Relaxed point defects in Te2O5 (P21)

Each is one defect in a periodic cell, named by the atoms that it adds and removes. Nearby atoms may have rearranged, and its site needn't be the most stable one. Unless it was free, the lattice is the bulk crystal's, which may come from another functional.

Te in place of one O atom (O39Te17, charge +8), loosely relaxed in r2SCAN:
56
Lattice="0 9.4602 0 -3.425 4.7301 -7.8245 -10.8208 0 -0.092" pbc="T T T"
Te -10.142 8.944 -7.85
Te -12.751 11.421 -7.838
Te -7.418 11.36 -7.76
Te -10.105 13.69 -7.78
O -6.002 7.913 -7.161
O -6.205 12.736 -7.235
O -8.763 7.734 -7.091
O -11.711 7.941 -7.088
O -3.518 12.412 -7.082
O -11.646 12.794 -7.084
O -8.892 12.422 -7.043
O -3.523 7.49 -6.746
O -4.495 5.002 -6.335
O -4.581 9.821 -6.266
O -9.897 5.229 -6.164
O -10.021 9.838 -6.202
O -7.33 10.445 -6.158
O -12.697 10.621 -6.088
O -6.908 6.005 -6.01
Te -5.138 6.806 -5.685
Te -8.672 9.483 -4.858
Te -3.178 9.741 -4.947
Te -3.702 4.041 -4.729
Te -8.829 4.57 -4.695
O -5.584 8.028 -4.317
O -4.155 5.985 -4.234
O -3.888 11.301 -4.185
O -9.089 11.142 -4.017
O -5.411 3.786 -3.934
O -10.493 3.966 -3.916
O -8.913 6.236 -3.852
O -10.305 8.721 -3.935
Te -10.774 2.284 -3.093
Te -10.64 7.082 -3.124
Te -5.665 2.224 -2.785
Te -5.835 6.803 -2.536
O -1.32 8.129 -1.957
O -4.14 2.746 -1.719
O -9.511 2.845 -1.715
O -1.289 3.337 -1.707
O -6.839 3.359 -1.716
O -4.234 7.429 -1.706
O -9.47 7.584 -1.664
O -6.822 8.225 -1.715
O -10.596 0.606 -0.857
O -10.511 5.354 -0.832
O -5.325 5.389 -0.797
O -2.574 5.625 -0.83
O -5.22 0.582 -0.725
O -2.465 0.907 -0.747
O -7.884 5.612 -0.68
O -7.84 0.894 -0.646
Te -1.326 8.867 -0.291
Te -1.269 4.449 -0.25
Te -9.349 1.892 -0.147
Te -3.983 1.854 -0.035

Te in place of one O atom (O39Te17, charge -3, atomic moments summing to 0.7 μB), loosely relaxed in r2SCAN:
56
Lattice="0 9.4602 0 -3.425 4.7301 -7.8245 -10.8208 0 -0.092" pbc="T T T"
Te -7.507 6.65 -7.793
Te -10.214 9.011 -7.841
Te -7.584 11.419 -7.758
Te -12.965 6.665 -7.722
Te -12.883 11.383 -7.718
O -3.638 12.445 -7.171
O -6.302 12.752 -7.228
O -8.955 7.764 -7.089
O -6.316 7.941 -7.147
O -11.698 8.028 -7.114
O -3.505 7.784 -6.903
O -11.825 12.706 -6.882
O -8.868 12.474 -6.832
O -4.711 9.957 -6.371
O -4.72 5.05 -6.195
O -10.043 5.178 -6.224
O -7.44 5.761 -6.157
O -7.309 10.446 -6.189
O -12.89 5.694 -6.117
O -10.008 9.894 -6.149
O -12.958 10.52 -6.06
Te -3.486 4.146 -4.992
Te -8.674 4.574 -4.992
Te -3.535 9.355 -4.991
Te -8.531 9.433 -4.911
O -5.204 8.374 -4.422
O -10.289 3.861 -4.045
O -5.186 3.805 -3.943
O -8.851 6.164 -3.894
O -10.217 8.625 -3.914
O -4 10.827 -3.879
O -8.68 10.971 -3.92
Te -2.76 6.289 -3.525
Te -10.814 2.28 -3.128
Te -5.802 7.198 -3.072
Te -10.438 7.041 -2.973
Te -5.562 2.267 -2.837
O -7.058 8.45 -2.654
O -1.523 3.157 -2.502
O -1.333 8.185 -1.818
O -4.172 2.881 -1.668
O -6.851 3.469 -1.715
O -9.724 2.858 -1.594
O -4.604 7.72 -1.562
O -9.34 7.684 -1.539
O -10.569 5.526 -0.915
O -10.809 0.722 -0.783
O -5.37 0.837 -0.848
O -2.637 0.892 -0.759
O -2.769 5.739 -0.825
O -8.113 0.956 -0.658
O -5.385 5.412 -0.733
O -7.915 5.718 -0.592
Te -1.447 4.265 -0.252
Te -1.422 9.008 -0.163
Te -6.927 8.969 -0.083

One interstitial H atom (HO40Te16, charge +1), loosely relaxed in r2SCAN:
57
Lattice="0 9.4602 0 -3.425 4.7301 -7.8245 -10.8208 0 -0.092" pbc="T T T"
Te -12.912 11.325 -7.854
Te -12.908 6.586 -7.827
Te -7.51 6.606 -7.77
Te -7.495 11.306 -7.729
O -11.6 7.841 -7.201
O -11.608 12.579 -7.22
O -8.885 7.828 -7.112
O -6.19 7.84 -7.135
O -3.477 7.796 -7.078
O -3.489 12.542 -7.101
O -8.874 12.558 -7.11
O -6.19 12.576 -7.092
O -10.153 5.115 -6.263
O -10.161 9.878 -6.277
O -4.744 5.165 -6.158
O -12.897 5.725 -6.176
O -4.754 9.865 -6.233
O -12.905 10.491 -6.19
O -7.502 5.728 -6.118
O -7.498 10.479 -6.067
Te -8.8 4.614 -5.003
Te -8.863 9.427 -4.934
Te -3.425 9.523 -4.897
Te -3.408 4.761 -4.831
O -9.062 6.241 -4.032
O -3.679 6.402 -3.963
O -10.54 8.546 -4.037
O -9.21 11.012 -4.006
O -3.761 11.157 -4.044
O -10.48 3.97 -3.932
O -5.074 4.063 -3.823
O -5.064 8.77 -3.834
Te -10.689 6.901 -3.176
Te -10.862 2.361 -3.047
Te -5.416 2.411 -3.002
Te -5.384 7.132 -3
H -2.461 7.822 -1.877
O -6.779 3.39 -1.803
O -1.386 3.392 -1.77
O -6.748 8.086 -1.799
O -9.555 2.747 -1.698
O -9.581 7.502 -1.738
O -1.489 8.117 -1.743
O -4.108 2.765 -1.645
O -4.051 7.507 -1.623
O -10.818 5.436 -0.86
O -10.852 0.687 -0.843
O -8.117 0.74 -0.799
O -5.421 0.729 -0.793
O -8.111 5.485 -0.805
O -5.405 5.473 -0.785
O -2.712 0.736 -0.702
O -2.692 5.491 -0.711
Te -6.808 8.965 -0.158
Te -6.811 4.238 -0.148
Te -1.386 4.218 -0.097
Te -1.402 8.993 -0.011

One interstitial H atom (HO40Te16, charge -1), loosely relaxed in r2SCAN:
57
Lattice="0 9.4602 0 -3.425 4.7301 -7.8245 -10.8208 0 -0.092" pbc="T T T"
Te -12.881 6.599 -7.845
Te -7.454 6.627 -7.795
Te -12.843 11.275 -7.78
Te -7.467 11.352 -7.799
O -8.857 7.825 -7.151
O -11.583 7.881 -7.223
O -6.15 7.898 -7.178
O -11.528 12.632 -7.177
O -6.201 12.62 -7.165
O -3.425 7.839 -7.142
O -8.852 12.551 -7.125
O -3.516 12.681 -7.016
O -10.109 5.208 -6.268
O -10.156 9.833 -6.291
O -4.528 9.901 -6.261
O -4.802 5.258 -6.227
O -12.924 5.789 -6.165
O -7.467 10.468 -6.152
O -7.473 5.796 -6.126
H -11.872 9.666 -5.443
O -12.651 10.231 -5.303
Te -3.496 4.687 -4.945
Te -8.834 4.77 -4.919
Te -8.811 9.478 -4.945
Te -3.496 9.199 -4.758
O -9.132 11.105 -4.092
O -5.135 3.755 -4.044
O -9.122 6.364 -3.991
O -5.385 8.539 -3.995
O -10.508 3.998 -3.945
O -3.855 6.215 -3.911
O -10.458 8.732 -3.895
O -3.818 10.79 -3.814
Te -10.84 2.375 -3.054
Te -5.451 2.222 -3.007
Te -5.546 6.997 -2.954
Te -10.827 7.112 -2.985
O -6.741 3.34 -1.852
O -1.409 3.288 -1.776
O -6.797 8.13 -1.785
O -9.507 2.771 -1.728
O -4.141 2.763 -1.686
O -4.17 7.511 -1.687
O -1.367 8.143 -1.747
O -9.528 7.508 -1.642
O -10.891 5.42 -1.062
O -10.808 0.752 -0.867
O -7.967 5.472 -0.903
O -5.379 0.725 -0.797
O -8.066 0.785 -0.789
O -2.687 0.77 -0.763
O -5.344 5.433 -0.806
O -2.672 5.519 -0.742
Te -6.757 4.221 -0.214
Te -1.337 4.264 -0.165
Te -6.774 8.98 -0.126
Te -1.38 9.008 -0.081

One interstitial H atom (HO40Te16, atomic moments summing to 0.9 μB), loosely relaxed in r2SCAN:
57
Lattice="0 9.4602 0 -3.425 4.7301 -7.8245 -10.8208 0 -0.092" pbc="T T T"
Te -12.865 11.349 -7.9
Te -12.884 6.566 -7.826
Te -7.46 6.589 -7.749
Te -7.468 11.318 -7.74
O -11.574 7.827 -7.218
O -11.543 12.566 -7.204
O -8.859 7.818 -7.124
O -6.158 7.833 -7.093
O -3.444 7.779 -7.059
O -8.851 12.549 -7.106
O -3.437 12.519 -7.055
O -6.155 12.553 -7.092
O -10.15 5.159 -6.27
O -10.217 9.855 -6.293
O -4.712 5.136 -6.19
O -12.879 5.728 -6.151
O -4.651 9.858 -6.163
O -7.492 5.736 -6.09
O -7.53 10.431 -6.087
O -12.774 10.451 -6.096
H -11.805 10.129 -5.995
Te -3.392 4.708 -4.866
Te -8.874 4.767 -4.902
Te -8.902 9.475 -4.914
Te -3.516 9.263 -4.749
O -9.211 6.406 -4.068
O -9.21 11.104 -4.063
O -10.646 8.746 -3.981
O -5.046 3.876 -3.915
O -10.556 4.02 -3.904
O -3.745 6.301 -3.943
O -5.179 8.598 -3.892
O -3.668 10.892 -3.858
Te -10.896 7.124 -3.069
Te -5.379 2.29 -2.982
Te -10.872 2.396 -3.02
Te -5.447 6.987 -2.913
O -6.75 3.327 -1.872
O -9.555 7.553 -1.771
O -6.761 8.081 -1.8
O -9.535 2.761 -1.695
O -1.383 3.35 -1.728
O -1.391 8.089 -1.726
O -4.1 2.765 -1.628
O -4.113 7.491 -1.641
O -10.802 0.69 -0.83
O -8.087 0.728 -0.796
O -5.381 0.721 -0.793
O -10.806 5.424 -0.816
O -8.073 5.445 -0.829
O -5.385 5.449 -0.796
O -2.678 0.731 -0.696
O -2.67 5.467 -0.672
Te -6.768 4.184 -0.209
Te -1.358 4.21 -0.061
Te -1.369 8.943 -0.062
Te -6.759 8.962 -0.142

Sb in place of one Te atom (O40SbTe15, charge -1), loosely relaxed in r2SCAN:
56
Lattice="0 9.4602 0 -3.425 4.7301 -7.8245 -10.8208 0 -0.092" pbc="T T T"
Sb -12.876 6.597 -7.812
Te -7.476 6.591 -7.781
Te -12.883 11.321 -7.831
Te -7.471 11.325 -7.783
O -11.548 12.538 -7.194
O -6.142 12.559 -7.16
O -8.83 7.834 -7.113
O -6.154 7.82 -7.138
O -11.52 7.85 -7.147
O -8.841 12.562 -7.133
O -3.429 12.557 -7.091
O -3.461 7.873 -7.042
O -10.148 5.132 -6.285
O -10.126 9.901 -6.266
O -4.736 5.122 -6.225
O -4.763 9.906 -6.222
O -12.904 10.477 -6.167
O -12.894 5.724 -6.095
O -7.486 5.734 -6.124
O -7.472 10.49 -6.112
Te -8.857 4.743 -4.929
Te -3.379 4.755 -4.909
Te -8.829 9.502 -4.921
Te -3.447 9.469 -4.898
O -9.154 6.379 -4.065
O -9.144 11.123 -4.054
O -3.737 6.364 -4.002
O -3.757 11.079 -3.991
O -10.527 4.024 -3.936
O -5.121 4.006 -3.866
O -10.502 8.75 -3.913
O -5.115 8.696 -3.9
Te -10.818 2.403 -3.015
Te -5.423 2.394 -2.994
Te -10.825 7.12 -3.048
Te -5.402 7.073 -3.008
O -6.765 3.38 -1.783
O -1.369 3.398 -1.753
O -6.743 8.073 -1.809
O -1.365 8.082 -1.761
O -9.52 2.808 -1.718
O -9.504 7.495 -1.708
O -4.092 7.484 -1.665
O -4.1 2.773 -1.648
O -10.846 0.724 -0.863
O -8.076 0.697 -0.799
O -5.39 0.724 -0.802
O -10.821 5.474 -0.845
O -8.099 5.461 -0.779
O -5.4 5.457 -0.787
O -2.703 0.724 -0.741
O -2.697 5.45 -0.728
Te -6.78 8.958 -0.166
Te -6.783 4.22 -0.119
Te -1.363 4.226 -0.08
Te -1.353 8.972 -0.114

Sb in place of one Te atom (O40SbTe15, charge +1), loosely relaxed in r2SCAN:
56
Lattice="0 9.4602 0 -3.425 4.7301 -7.8245 -10.8208 0 -0.092" pbc="T T T"
Te -12.876 6.566 -7.887
Te -7.472 6.585 -7.775
Te -12.863 11.327 -7.75
Te -7.466 11.309 -7.735
O -11.531 7.742 -7.226
O -8.831 7.828 -7.14
O -6.13 7.786 -7.113
O -3.391 7.781 -7.052
O -11.527 12.544 -7.141
O -6.126 12.54 -7.113
O -8.826 12.578 -7.103
O -3.43 12.729 -6.909
O -4.929 5.33 -6.401
O -10.153 5.152 -6.276
O -10.173 9.813 -6.28
O -12.843 5.635 -6.169
O -7.514 5.716 -6.131
O -4.711 9.805 -6.145
O -12.887 10.494 -6.091
O -7.49 10.468 -6.078
Sb -3.588 4.924 -5.142
Te -8.856 4.731 -4.92
Te -8.87 9.458 -4.918
Te -3.375 9.386 -4.829
O -9.213 11.097 -4.079
O -4.774 3.92 -3.965
O -9.122 6.358 -4.016
O -3.663 6.428 -3.997
O -10.539 4.021 -3.927
O -10.51 8.696 -3.884
O -3.619 10.999 -3.894
O -5.048 8.736 -3.793
Te -10.84 2.387 -3.056
Te -5.267 2.324 -3.005
Te -10.782 7.062 -3.013
Te -5.375 7.1 -2.932
O -6.679 3.434 -1.883
O -6.753 8.07 -1.779
O -9.491 2.763 -1.732
O -1.316 3.392 -1.708
O -1.354 8.051 -1.743
O -4.052 2.798 -1.634
O -9.53 7.514 -1.61
O -4.062 7.491 -1.604
O -10.827 0.727 -0.884
O -8.12 0.675 -0.808
O -2.768 0.692 -0.836
O -5.432 0.767 -0.834
O -8.132 5.426 -0.75
O -5.406 5.486 -0.779
O -2.693 5.43 -0.672
O -10.839 5.515 -0.737
Te -6.764 4.21 -0.173
Te -6.76 8.952 -0.134
Te -1.43 8.975 -0.148
Te -1.359 4.215 -0.042

V in place of one Te atom (O40Te15V, charge -1), loosely relaxed in r2SCAN:
56
Lattice="0 9.4602 0 -3.425 4.7301 -7.8245 -10.8208 0 -0.092" pbc="T T T"
V -12.779 6.602 -7.794
Te -7.471 6.595 -7.757
Te -12.884 11.333 -7.837
Te -7.438 11.344 -7.784
O -11.549 7.813 -7.28
O -11.542 12.536 -7.189
O -6.115 12.58 -7.183
O -8.855 7.834 -7.129
O -6.161 7.836 -7.129
O -8.832 12.577 -7.145
O -3.415 12.582 -7.084
O -3.433 7.92 -7.044
O -13.043 5.836 -6.285
O -10.147 9.879 -6.283
O -10.17 5.111 -6.243
O -4.784 5.11 -6.198
O -4.767 9.942 -6.225
O -12.895 10.471 -6.182
O -7.516 5.74 -6.108
O -7.488 10.516 -6.111
Te -8.878 4.687 -4.89
Te -3.442 4.72 -4.904
Te -3.436 9.431 -4.948
Te -8.837 9.476 -4.934
O -9.149 6.312 -4
O -3.727 6.33 -3.994
O -10.509 8.691 -3.964
O -3.731 11.038 -3.982
O -9.136 11.058 -4
O -10.512 3.949 -3.914
O -5.061 3.967 -3.875
O -5.116 8.672 -3.932
Te -5.376 2.341 -2.993
Te -10.827 7.1 -3.027
Te -5.409 7.083 -2.99
Te -10.825 2.345 -2.927
O -6.734 3.414 -1.835
O -1.373 3.422 -1.766
O -6.751 8.123 -1.816
O -1.343 8.122 -1.773
O -9.501 7.529 -1.705
O -4.083 7.505 -1.673
O -9.551 2.754 -1.628
O -4.091 2.765 -1.64
O -10.825 5.514 -0.863
O -10.839 0.807 -0.818
O -5.417 0.755 -0.791
O -8.096 5.473 -0.796
O -5.386 5.481 -0.795
O -8.119 0.723 -0.697
O -2.713 0.734 -0.739
O -2.685 5.448 -0.727
Te -6.77 4.238 -0.162
Te -1.336 4.22 -0.073
Te -6.781 8.968 -0.146
Te -1.316 9.023 -0.128

V in place of one Te atom (O40Te15V, charge +1), loosely relaxed in r2SCAN:
56
Lattice="0 9.4602 0 -3.425 4.7301 -7.8245 -10.8208 0 -0.092" pbc="T T T"
Te -12.907 6.567 -7.863
Te -7.479 6.558 -7.76
Te -12.905 11.311 -7.795
Te -7.49 11.306 -7.773
O -11.531 7.72 -7.227
O -8.828 7.832 -7.151
O -6.126 7.766 -7.103
O -3.409 7.798 -7.055
O -11.544 12.504 -7.15
O -6.148 12.528 -7.127
O -8.845 12.575 -7.115
O -3.463 12.577 -7.059
O -4.855 5.214 -6.296
O -10.19 9.812 -6.308
O -10.179 5.143 -6.209
O -13.013 5.594 -6.175
O -4.746 9.826 -6.176
O -7.506 5.705 -6.104
O -12.913 10.443 -6.143
O -7.511 10.464 -6.119
V -3.64 5.219 -5.099
Te -8.845 4.724 -4.878
Te -3.4 9.414 -4.87
Te -8.888 9.472 -4.945
O -3.866 6.627 -4.266
O -9.242 11.116 -4.121
O -9.1 6.364 -4.007
O -10.506 4.044 -3.864
O -4.241 4.042 -3.886
O -10.525 8.703 -3.921
O -3.531 10.993 -3.871
O -5.139 8.895 -3.754
Te -10.859 2.389 -3.059
Te -5.1 2.524 -3.11
Te -10.795 7.068 -3.046
Te -5.533 7.282 -2.898
O -6.639 3.445 -1.909
O -6.844 8.141 -1.762
O -1.379 8.064 -1.796
O -9.498 2.714 -1.729
O -1.339 3.352 -1.713
O -9.529 7.49 -1.666
O -4.097 7.504 -1.654
O -4.004 2.777 -1.608
O -10.862 0.724 -0.844
O -5.457 0.748 -0.783
O -2.746 0.665 -0.767
O -8.155 5.404 -0.781
O -10.844 5.456 -0.802
O -5.441 5.513 -0.808
O -8.169 0.642 -0.744
O -2.717 5.428 -0.712
Te -6.776 4.204 -0.196
Te -1.384 4.209 -0.068
Te -1.396 8.906 -0.148
Te -6.795 8.967 -0.066

V in place of one Te atom (O40Te15V, atomic moments summing to 0.9 μB), loosely relaxed in r2SCAN:
56
Lattice="0 9.4602 0 -3.425 4.7301 -7.8245 -10.8208 0 -0.092" pbc="T T T"
Te -12.899 6.55 -7.843
Te -7.482 6.551 -7.766
Te -12.907 11.311 -7.807
Te -7.489 11.298 -7.77
O -11.529 7.731 -7.23
O -8.832 7.828 -7.152
O -11.535 12.492 -7.176
O -6.13 7.76 -7.105
O -3.409 7.817 -7.059
O -6.15 12.503 -7.124
O -8.84 12.568 -7.11
O -3.44 12.565 -7.051
O -4.874 5.186 -6.294
O -10.188 9.814 -6.306
O -10.193 5.116 -6.234
O -12.972 5.611 -6.19
O -4.746 9.835 -6.18
O -12.897 10.411 -6.173
O -7.529 5.703 -6.107
O -7.514 10.437 -6.118
V -3.632 5.232 -5.042
Te -8.875 4.726 -4.889
Te -3.395 9.44 -4.87
Te -8.89 9.464 -4.944
O -3.755 6.717 -4.167
O -9.234 11.108 -4.115
O -9.162 6.37 -4.04
O -10.522 4.025 -3.862
O -10.548 8.717 -3.914
O -3.538 11.077 -3.947
O -4.377 4.106 -3.804
O -5.11 8.951 -3.73
Te -5.132 2.521 -3.117
Te -10.857 2.374 -3.035
Te -10.836 7.083 -3.038
Te -5.426 7.266 -2.972
O -6.667 3.434 -1.896
O -6.782 8.088 -1.773
O -1.376 8.063 -1.756
O -9.5 2.717 -1.715
O -1.346 3.338 -1.709
O -9.528 7.482 -1.687
O -4.026 2.764 -1.611
O -4.077 7.497 -1.638
O -10.856 0.729 -0.865
O -8.15 0.645 -0.771
O -5.456 0.741 -0.783
O -2.764 0.656 -0.774
O -8.155 5.405 -0.792
O -10.852 5.457 -0.819
O -5.433 5.496 -0.803
O -2.718 5.41 -0.709
Te -6.781 4.203 -0.199
Te -1.379 4.202 -0.063
Te -6.787 8.946 -0.105
Te -1.392 8.928 -0.109

V in place of one Te atom (O40Te15V, charge -2, atomic moments summing to 0.9 μB), loosely relaxed in r2SCAN:
56
Lattice="0 9.4602 0 -3.425 4.7301 -7.8245 -10.8208 0 -0.092" pbc="T T T"
V -12.803 6.617 -7.763
Te -7.473 6.596 -7.76
Te -12.875 11.337 -7.841
Te -7.451 11.346 -7.788
O -11.562 7.903 -7.21
O -11.537 12.53 -7.19
O -8.839 12.584 -7.16
O -6.122 12.583 -7.201
O -8.838 7.838 -7.116
O -6.163 7.833 -7.12
O -3.419 12.578 -7.108
O -3.448 7.953 -6.986
O -10.161 5.114 -6.251
O -10.113 9.921 -6.277
O -4.776 5.1 -6.216
O -13.023 5.76 -6.228
O -4.781 9.977 -6.215
O -12.903 10.499 -6.174
O -7.508 5.728 -6.114
O -7.475 10.526 -6.11
Te -3.434 9.425 -4.967
Te -8.887 4.683 -4.896
Te -3.395 4.715 -4.945
Te -8.827 9.49 -4.931
O -9.142 6.313 -4.007
O -3.72 6.306 -3.995
O -5.121 8.636 -3.957
O -10.508 8.691 -3.969
O -3.739 11.007 -3.96
O -9.115 11.064 -3.986
O -10.522 3.951 -3.925
O -5.1 3.952 -3.898
Te -5.394 2.353 -2.99
Te -10.83 7.098 -3.037
Te -5.402 7.051 -3.007
Te -10.805 2.357 -2.892
O -6.735 3.413 -1.819
O -6.725 8.088 -1.82
O -1.36 8.088 -1.783
O -1.377 3.42 -1.737
O -9.503 7.521 -1.717
O -4.083 7.486 -1.683
O -9.544 2.813 -1.623
O -4.099 2.779 -1.638
O -10.856 0.779 -0.863
O -10.824 5.512 -0.854
O -5.398 0.75 -0.796
O -2.721 0.736 -0.75
O -8.084 5.494 -0.803
O -5.391 5.47 -0.784
O -8.111 0.694 -0.747
O -2.692 5.446 -0.72
Te -6.8 8.988 -0.172
Te -1.318 9.027 -0.151
Te -6.795 4.223 -0.134
Te -1.341 4.228 -0.048

Nb in place of one Te atom (NbO40Te15, charge -1), loosely relaxed in r2SCAN:
56
Lattice="0 9.4602 0 -3.425 4.7301 -7.8245 -10.8208 0 -0.092" pbc="T T T"
Nb -12.808 6.587 -7.765
Te -7.464 6.599 -7.77
Te -12.873 11.328 -7.838
Te -7.438 11.337 -7.788
O -11.476 7.886 -7.199
O -11.531 12.537 -7.199
O -6.13 12.567 -7.16
O -8.821 7.85 -7.116
O -6.152 7.836 -7.139
O -8.819 12.555 -7.132
O -3.42 12.554 -7.088
O -3.476 7.919 -7.031
O -10.142 5.127 -6.297
O -10.106 9.937 -6.276
O -4.772 5.074 -6.186
O -4.771 9.952 -6.23
O -12.896 10.471 -6.179
O -13.027 5.717 -6.106
O -7.495 5.745 -6.115
O -7.463 10.497 -6.12
Te -8.873 4.746 -4.917
Te -3.449 4.652 -4.862
Te -8.826 9.527 -4.916
Te -3.457 9.456 -4.927
O -9.16 6.384 -4.059
O -10.564 4.038 -3.972
O -9.147 11.142 -4.048
O -3.775 11.051 -3.98
O -5.161 3.954 -3.862
O -3.725 6.269 -3.947
O -5.114 8.637 -3.946
O -10.506 8.758 -3.927
Te -5.439 2.34 -2.964
Te -10.855 2.427 -3.021
Te -5.392 7.041 -3.004
Te -10.83 7.137 -3.04
O -6.753 3.392 -1.782
O -1.392 3.428 -1.765
O -6.724 8.067 -1.823
O -1.367 8.078 -1.755
O -9.588 2.807 -1.723
O -9.499 7.517 -1.71
O -4.086 7.5 -1.67
O -4.105 2.768 -1.648
O -10.808 5.487 -0.86
O -10.871 0.738 -0.835
O -8.039 0.673 -0.768
O -5.377 0.727 -0.802
O -8.074 5.48 -0.791
O -5.367 5.473 -0.809
O -2.705 0.728 -0.73
O -2.684 5.461 -0.742
Te -6.742 8.932 -0.171
Te -1.353 4.241 -0.08
Te -6.739 4.264 -0.132
Te -1.34 8.985 -0.112

Nb in place of one Te atom (NbO40Te15, charge +1), loosely relaxed in r2SCAN:
56
Lattice="0 9.4602 0 -3.425 4.7301 -7.8245 -10.8208 0 -0.092" pbc="T T T"
Te -12.876 6.589 -7.891
Te -7.468 6.58 -7.758
Te -12.897 11.335 -7.774
Te -7.476 11.324 -7.765
O -11.533 7.766 -7.227
O -6.135 12.558 -7.152
O -8.828 7.841 -7.133
O -6.122 7.789 -7.115
O -3.403 7.803 -7.078
O -11.554 12.555 -7.142
O -8.848 12.581 -7.113
O -3.45 12.662 -7.024
O -4.861 5.267 -6.368
O -10.168 9.84 -6.286
O -10.151 5.168 -6.237
O -12.901 5.643 -6.239
O -4.738 9.831 -6.182
O -7.487 5.713 -6.112
O -12.919 10.495 -6.11
O -7.49 10.493 -6.105
Nb -3.579 4.976 -5.066
Te -8.835 4.721 -4.902
Te -3.417 9.405 -4.856
Te -8.857 9.475 -4.938
O -3.799 6.488 -4.094
O -9.206 11.107 -4.087
O -9.083 6.347 -3.997
O -4.665 3.864 -3.898
O -10.522 4.024 -3.922
O -10.494 8.697 -3.921
O -3.621 10.975 -3.866
O -5.138 8.806 -3.803
Te -10.841 2.383 -3.064
Te -5.28 2.331 -2.988
Te -10.768 7.066 -3.044
Te -5.503 7.209 -2.9
O -6.694 3.44 -1.869
O -6.818 8.127 -1.768
O -1.368 8.068 -1.812
O -9.492 2.766 -1.744
O -1.335 3.393 -1.738
O -4.059 2.776 -1.611
O -9.528 7.514 -1.646
O -4.099 7.518 -1.638
O -10.835 0.744 -0.894
O -8.118 0.692 -0.8
O -2.747 0.699 -0.813
O -5.434 0.754 -0.794
O -8.135 5.447 -0.754
O -10.84 5.496 -0.787
O -5.422 5.508 -0.797
O -2.708 5.442 -0.711
Te -6.771 4.227 -0.172
Te -1.402 8.952 -0.19
Te -1.369 4.223 -0.074
Te -6.785 8.978 -0.093

Nb in place of one Te atom (NbO40Te15, atomic moments summing to 0.9 μB), loosely relaxed in r2SCAN:
56
Lattice="0 9.4602 0 -3.425 4.7301 -7.8245 -10.8208 0 -0.092" pbc="T T T"
Te -7.479 6.608 -7.781
Te -7.488 11.325 -7.75
Te -12.907 11.363 -7.731
O -11.524 7.781 -7.225
O -6.155 12.544 -7.156
O -6.128 7.808 -7.128
O -3.403 7.841 -7.087
O -8.838 7.859 -7.144
O -11.535 12.566 -7.142
O -8.85 12.593 -7.118
O -3.403 12.677 -6.963
O -10.137 5.188 -6.259
O -4.881 5.314 -6.347
O -10.164 9.851 -6.28
O -12.893 5.674 -6.246
O -4.738 9.853 -6.171
O -7.495 5.745 -6.129
O -12.913 10.474 -6.084
O -7.51 10.473 -6.093
Nb -3.589 4.957 -5.112
Te -8.823 4.725 -4.929
Te -8.862 9.434 -4.933
Te -3.425 9.365 -4.855
O -4.703 3.805 -3.975
O -10.516 3.997 -3.972
O -9.05 6.325 -3.981
O -3.749 6.422 -4.006
O -10.511 8.642 -3.96
O -9.183 11.045 -4.033
O -5.162 8.714 -3.874
O -3.641 10.896 -3.804
Te -10.826 2.388 -3.052
Te -5.3 2.322 -2.999
Te -10.782 7.035 -3.032
Te -5.465 7.136 -2.918
O -6.713 3.469 -1.879
O -1.392 8.062 -1.908
O -9.476 2.838 -1.755
O -6.793 8.113 -1.788
O -1.324 3.427 -1.746
O -4.093 2.832 -1.632
O -9.562 7.533 -1.625
O -4.108 7.52 -1.628
O -10.81 0.803 -0.927
O -8.108 0.706 -0.817
O -2.786 0.738 -0.845
O -5.442 0.776 -0.817
O -10.86 5.538 -0.76
O -5.432 5.517 -0.792
O -2.722 5.442 -0.707
O -8.155 5.466 -0.735
Te -6.784 4.246 -0.176
Te -1.425 8.96 -0.247
Te -9.443 1.881 -0.08
Te -1.371 4.243 -0.071
Te -6.78 8.984 -0.121

Nb in place of one Te atom (NbO40Te15, charge +3), loosely relaxed in r2SCAN:
56
Lattice="0 9.4602 0 -3.425 4.7301 -7.8245 -10.8208 0 -0.092" pbc="T T T"
Te -7.411 6.579 -7.756
Te -12.868 11.303 -7.806
Te -7.395 11.377 -7.8
O -3.364 7.874 -7.209
O -11.493 12.509 -7.221
O -8.824 7.821 -7.111
O -6.12 7.841 -7.139
O -8.817 12.545 -7.143
O -3.413 12.525 -7.029
O -6.132 12.569 -7.041
O -11.828 7.433 -6.545
O -10.136 5.178 -6.377
O -10.242 9.742 -6.303
O -4.727 9.886 -6.251
O -7.558 10.406 -6.218
O -4.668 5.125 -6.139
O -7.497 5.733 -6.098
O -12.878 10.493 -6.121
O -12.205 6.282 -6.018
Te -8.916 4.837 -4.924
Te -3.423 9.464 -4.926
Te -8.909 9.595 -4.897
Te -3.65 4.501 -4.653
O -9.415 11.31 -4.366
O -10.744 4.234 -4.092
O -9.224 6.507 -4.137
O -3.795 11.086 -3.993
O -3.688 6.209 -3.913
O -5.06 8.74 -3.893
O -5.239 3.859 -3.778
O -10.506 8.883 -3.791
Te -11.073 2.568 -3.334
Te -5.38 7.126 -3.012
Te -10.822 7.205 -2.986
Te -5.411 2.131 -2.896
O -9.656 2.795 -2.062
O -6.747 8.068 -1.863
O -1.427 3.421 -1.814
O -9.449 7.489 -1.673
O -4.067 7.559 -1.659
O -1.353 8.093 -1.684
O -4.118 2.757 -1.638
O -6.889 3.17 -1.621
O -10.799 5.482 -0.878
O -5.345 5.527 -0.932
O -7.988 0.723 -0.782
O -5.318 0.701 -0.841
O -2.662 5.496 -0.761
O -10.776 0.638 -0.723
O -2.611 0.737 -0.677
O -8.186 5.214 -0.7
Nb -9.453 1.91 -0.431
Te -6.566 4.324 -0.219
Te -6.717 8.905 -0.204
Te -1.35 4.245 -0.126
Te -1.346 8.924 -0.013
